Relaxed structures: I4/mcm CoSn2(101) on P63/mmc Ru(10-11)

1 cell of CoSn2(101) on 2 of Ru(10-11), with [11-1] along [2-1-1-3]; the film is strained by +3.9% and −3.1% in the plane and +0.0% along its normal. The learned potential PET-MAD placed the film on the substrate, for up to three pairs of terminations. DFT then relaxed up to 6 Å on each side of the interface, with the rest of the substrate held and the rest of the film rigid, and the same atoms of each slab alone.

The interface (6 Co, 24 Ru and 12 Sn atoms), relaxed in r2SCAN+rVV10:
42
Lattice="1.3496 4.8653 0 -5.3983 0 0 0 0 36" pbc="T T F"
Ru -2.7 4.692 6.55
Ru -0.001 4.692 6.55
Ru -4.049 2.472 6.834
Ru -1.35 2.472 6.834
Ru -2.701 0.918 8.506
Ru -0.002 0.918 8.506
Ru -2.7 3.544 8.81
Ru 0 3.544 8.81
Ru -4.049 2.057 10.56
Ru -1.35 2.057 10.56
Ru -4.049 4.677 10.896
Ru -1.35 4.677 10.896
Ru -2.699 3.188 12.592
Ru 0.005 3.184 12.585
Ru -4.049 0.938 12.947
Ru -1.35 0.946 12.92
Ru -4.051 4.329 14.64
Ru -1.35 4.345 14.65
Ru -2.683 2.086 15.015
Ru -0.015 2.096 14.988
Ru -4.065 0.52 16.663
Ru -1.321 0.57 16.662
Ru -4.062 3.156 16.963
Ru -1.328 3.212 16.987
Sn -2.728 1.545 18.731
Co -0.07 2.091 18.943
Sn 1.165 4.455 19.225
Sn -1.541 3.724 20.599
Co -1.584 1.101 21.019
Sn -4.303 1.742 21.339
Sn 1.021 4.323 22.723
Co -3.025 0.119 23.058
Sn -1.702 2.374 23.379
Sn -4.454 1.678 24.762
Co -3.118 3.946 25.064
Sn -0.439 4.598 25.455
Sn -1.892 2.321 26.775
Co -4.555 2.952 27.068
Sn -4.588 0.278 27.55
Co -0.696 1.936 28.934
Sn -0.415 4.441 29.074
Sn -3.376 2.235 29.507

The strained slab of I4/mcm CoSn2(101) alone (6 Co and 12 Sn atoms), relaxed in r2SCAN+rVV10:
18
Lattice="1.3496 4.8653 0 -5.3983 0 0 0 0 24" pbc="T T F"
Sn -2.792 1.861 6.53
Sn 1.009 4.538 7.01
Co -0.086 2.182 7.085
Sn -1.586 3.803 8.482
Co -1.633 1.139 8.982
Sn -4.296 1.756 9.254
Sn 0.988 4.337 10.612
Co -3.064 0.134 10.973
Sn -1.736 2.402 11.291
Sn -4.489 1.702 12.677
Co -3.154 3.97 12.979
Sn -0.475 4.621 13.37
Sn -1.928 2.345 14.69
Co 0.808 2.976 14.983
Sn -4.624 0.301 15.465
Co -0.732 1.96 16.849
Sn -0.451 4.465 16.989
Sn -3.412 2.259 17.422
